Relaxed structures: Fm-3m PrH2(111) on Fm-3m K2Te(111)

9 cells of PrH2(111) on 4 of K2Te(111), with [01-1] along [10-1]; the film is strained by −2.2% and −2.2% in the plane and +1.2% along its normal. The learned potential PET-MAD placed the film on the substrate, for up to three pairs of terminations. DFT then relaxed up to 6 Å on each side of the interface, with the rest of the substrate held and the rest of the film rigid, and the same atoms of each slab alone.

The interface (72 H, 32 K, 36 Pr and 16 Te atoms), relaxed in r2SCAN+rVV10:
156
Lattice="11.4991 0 0 -5.7496 9.9585 0 0 0 43.2" pbc="T T F"
K -0.001 3.322 6.695
K 5.748 3.322 6.695
K -2.876 8.302 6.695
K 2.874 8.302 6.695
Te 0 0.001 7.801
Te 5.75 0.001 7.801
Te -2.875 4.98 7.801
Te 2.875 4.98 7.801
K 2.883 1.669 9.014
K 8.633 1.669 9.014
K 0.008 6.648 9.014
K 5.758 6.648 9.014
K 0 0 11.348
K 5.75 0 11.348
K -2.875 4.979 11.348
K 2.875 4.979 11.348
Te 2.875 1.66 12.521
Te 8.624 1.66 12.521
Te 0 6.639 12.521
Te 5.75 6.639 12.521
K 0 3.32 13.695
K 5.75 3.32 13.695
K -2.875 8.299 13.695
K 2.875 8.299 13.695
K 2.875 1.66 16.042
K 8.624 1.66 16.042
K 0 6.639 16.042
K 5.75 6.639 16.042
Te 0 3.32 17.216
Te 5.75 3.32 17.216
Te -2.875 8.299 17.216
Te 2.875 8.299 17.216
K 0 0 18.389
K 5.75 0 18.389
K -2.875 4.979 18.389
K 2.875 4.979 18.389
K -2.839 8.317 20.673
K 0.144 3.401 20.835
K 5.674 3.408 20.855
K 2.917 8.185 20.857
Te 0.037 0.04 21.767
Te 5.791 0.022 21.751
Te -2.821 4.986 21.767
K 8.656 1.674 22.238
K 2.927 1.484 22.668
K -0.126 6.767 22.666
K 6.009 6.786 22.679
Te 2.959 5.022 23.05
H -2.766 8.352 24.524
H 8.734 1.717 24.748
H 1.18 1.786 24.772
H 4.796 1.801 24.756
H -0.732 5.097 24.763
H 6.694 5.102 24.779
H 1.089 8.227 24.753
H 4.897 8.22 24.784
Pr -2.767 6.123 25.606
Pr -4.695 9.469 25.609
Pr -0.822 9.479 25.584
Pr -0.828 2.835 25.706
Pr 6.805 2.838 25.711
Pr 2.991 9.444 25.712
Pr 2.988 2.857 25.843
Pr 1.1 6.13 25.832
Pr 4.874 6.129 25.857
H 2.995 0.603 26.402
H 6.821 0.612 26.418
H 10.659 0.613 26.42
H 8.741 3.933 26.422
H -0.851 7.259 26.403
H 6.828 7.252 26.416
H 1.011 3.9 26.51
H 4.961 3.896 26.519
H 2.983 7.32 26.517
H 2.978 5.04 26.772
H -0.851 9.46 27.94
H -0.842 2.826 27.995
H 6.83 2.824 27.995
H -2.757 6.161 27.95
H -4.66 9.458 27.953
H 2.992 9.47 28
H 2.995 2.833 28.103
H 1.078 6.146 28.095
H 4.903 6.142 28.112
Pr 6.811 0.608 28.839
Pr 10.674 0.606 28.841
Pr 8.741 3.948 28.842
Pr -0.851 7.261 28.849
Pr 2.995 0.601 28.851
Pr 1.05 3.921 28.928
Pr 4.944 3.914 28.934
Pr 2.99 7.284 28.932
Pr 6.837 7.259 28.858
H 1.074 1.705 29.728
H 4.91 1.699 29.73
H 8.744 1.72 29.703
H -0.858 5.049 29.726
H 2.995 5.039 29.721
H 6.845 5.049 29.731
H -2.756 8.361 29.713
H 1.06 8.373 29.727
H 4.921 8.373 29.73
H 2.982 0.62 31.21
H 6.815 0.62 31.21
H 10.648 0.62 31.21
H 1.065 3.939 31.21
H 4.898 3.939 31.21
H 8.731 3.939 31.21
H -0.851 7.259 31.21
H 2.982 7.259 31.21
H 6.815 7.259 31.21
Pr 1.067 1.728 32.112
Pr 4.9 1.728 32.112
Pr 8.733 1.728 32.112
Pr -0.85 5.047 32.112
Pr 2.984 5.047 32.112
Pr 6.817 5.047 32.112
Pr -2.766 8.367 32.112
Pr 1.067 8.367 32.112
Pr 4.9 8.367 32.112
H -0.853 2.833 33.046
H 2.981 2.833 33.046
H 6.814 2.833 33.046
H -2.769 6.153 33.046
H 1.064 6.153 33.046
H 4.897 6.153 33.046
H -4.686 9.472 33.046
H -0.853 9.472 33.046
H 2.981 9.472 33.046
H 1.064 1.718 34.539
H 4.897 1.718 34.539
H 8.73 1.718 34.539
H -0.853 5.037 34.539
H 2.98 5.037 34.539
H 6.813 5.037 34.539
H -2.769 8.357 34.539
H 1.064 8.357 34.539
H 4.897 8.357 34.539
Pr -0.85 2.83 35.375
Pr 2.983 2.83 35.375
Pr 6.816 2.83 35.375
Pr -2.767 6.15 35.375
Pr 1.066 6.15 35.375
Pr 4.899 6.15 35.375
Pr -4.684 9.469 35.375
Pr -0.85 9.469 35.375
Pr 2.983 9.469 35.375
H 2.98 0.617 36.383
H 6.813 0.617 36.383
H 10.646 0.617 36.383
H 1.063 3.936 36.383
H 4.896 3.936 36.383
H 8.73 3.936 36.383
H -0.853 7.256 36.383
H 2.98 7.256 36.383
H 6.813 7.256 36.383

The strained slab of Fm-3m PrH2(111) alone (72 H and 36 Pr atoms), relaxed in r2SCAN+rVV10:
108
Lattice="11.4991 0 0 -5.7496 9.9585 0 0 0 25.6" pbc="T T F"
H 1.091 1.728 7.059
H 4.924 1.728 7.059
H 8.757 1.728 7.059
H -0.825 5.047 7.059
H 3.008 5.047 7.06
H 6.841 5.047 7.059
H -2.742 8.367 7.059
H 1.091 8.367 7.059
H 4.924 8.367 7.059
Pr -0.824 2.834 8.049
Pr 3.009 2.834 8.049
Pr 6.842 2.834 8.049
Pr -2.741 6.154 8.049
Pr 1.092 6.154 8.049
Pr 4.925 6.154 8.049
Pr -4.657 9.473 8.049
Pr -0.824 9.473 8.049
Pr 3.009 9.473 8.049
H 3.009 0.621 8.793
H 6.842 0.621 8.793
H 10.675 0.621 8.793
H 1.093 3.94 8.793
H 4.926 3.94 8.793
H 8.759 3.94 8.793
H -0.824 7.26 8.793
H 3.009 7.26 8.793
H 6.842 7.26 8.793
H -0.82 2.833 10.343
H 3.013 2.833 10.342
H 6.846 2.833 10.343
H -2.737 6.152 10.342
H 1.096 6.152 10.342
H 4.929 6.152 10.342
H -4.653 9.472 10.342
H -0.82 9.472 10.342
H 3.013 9.472 10.343
Pr 3.015 0.619 11.205
Pr 6.848 0.619 11.205
Pr 10.681 0.619 11.205
Pr 1.099 3.938 11.205
Pr 4.932 3.938 11.205
Pr 8.765 3.938 11.205
Pr -0.818 7.258 11.205
Pr 3.015 7.258 11.205
Pr 6.848 7.258 11.205
H 1.098 1.726 12.067
H 4.931 1.726 12.067
H 8.764 1.726 12.067
H -0.818 5.045 12.067
H 3.015 5.045 12.067
H 6.848 5.045 12.067
H -2.735 8.365 12.067
H 1.098 8.365 12.067
H 4.931 8.365 12.067
H 3.009 0.623 13.559
H 6.842 0.623 13.559
H 10.675 0.623 13.559
H 1.092 3.942 13.559
H 4.926 3.942 13.559
H 8.758 3.942 13.559
H -0.824 7.262 13.559
H 3.009 7.262 13.559
H 6.842 7.262 13.559
Pr 1.094 1.731 14.462
Pr 4.927 1.731 14.462
Pr 8.76 1.731 14.462
Pr -0.822 5.05 14.462
Pr 3.011 5.05 14.462
Pr 6.844 5.05 14.462
Pr -2.739 8.37 14.462
Pr 1.094 8.37 14.462
Pr 4.927 8.37 14.462
H -0.825 2.836 15.396
H 3.008 2.836 15.396
H 6.841 2.836 15.396
H -2.742 6.156 15.396
H 1.091 6.156 15.396
H 4.924 6.156 15.396
H -4.658 9.475 15.396
H -0.825 9.475 15.396
H 3.008 9.475 15.396
H 1.091 1.721 16.889
H 4.924 1.721 16.889
H 8.757 1.721 16.889
H -0.826 5.04 16.889
H 3.007 5.04 16.889
H 6.84 5.04 16.889
H -2.742 8.36 16.889
H 1.091 8.36 16.889
H 4.924 8.36 16.889
Pr -0.823 2.833 17.725
Pr 3.01 2.833 17.725
Pr 6.843 2.833 17.725
Pr -2.74 6.153 17.725
Pr 1.093 6.153 17.725
Pr 4.926 6.153 17.725
Pr -4.656 9.472 17.725
Pr -0.823 9.472 17.725
Pr 3.01 9.472 17.725
H 3.007 0.62 18.732
H 6.84 0.62 18.732
H 10.673 0.62 18.732
H 1.091 3.939 18.732
H 4.924 3.939 18.732
H 8.757 3.939 18.732
H -0.826 7.259 18.732
H 3.007 7.259 18.732
H 6.84 7.259 18.732
